Relaxed crystal structures

YGeAsO6 (P312), relaxed in HSE06:
{"group": "P312", "cell": {"a": 4.875, "c": 4.895}, "sites": [["Y", "1a", 0, 0, 0], ["Ge", "1d", "1/3", "2/3", 0.5], ["As", "1f", "2/3", "1/3", 0.5], ["O", "6l", 0.3746, 0.0089, 0.29]]}

YPtAsO6 (P312), relaxed in r2SCAN:
{"group": "P312", "cell": {"a": 5.051, "c": 4.827}, "sites": [["Y", "1a", 0, 0, 0], ["Pt", "1d", "1/3", "2/3", 0.5], ["As", "1f", "2/3", "1/3", 0.5], ["O", "6l", 0.3726, 0.0238, 0.2855]]}

YMnAsO6 (P312), relaxed in r2SCAN:
{"group": "P312", "cell": {"a": 4.886, "c": 4.878}, "sites": [["Y", "1a", 0, 0, 0], ["Mn", "1d", "1/3", "2/3", 0.5], ["As", "1f", "2/3", "1/3", 0.5], ["O", "6l", 0.3742, 0.0089, 0.289]]}

YPtSbO6 (P312), relaxed in PBEsol:
{"group": "P312", "cell": {"a": 5.231, "c": 4.813}, "sites": [["Y", "1a", 0, 0, 0], ["Pt", "1d", "1/3", "2/3", 0.5], ["Sb", "1f", "2/3", "1/3", 0.5], ["O", "6l", 0.3548, -0.0001, 0.2754]]}
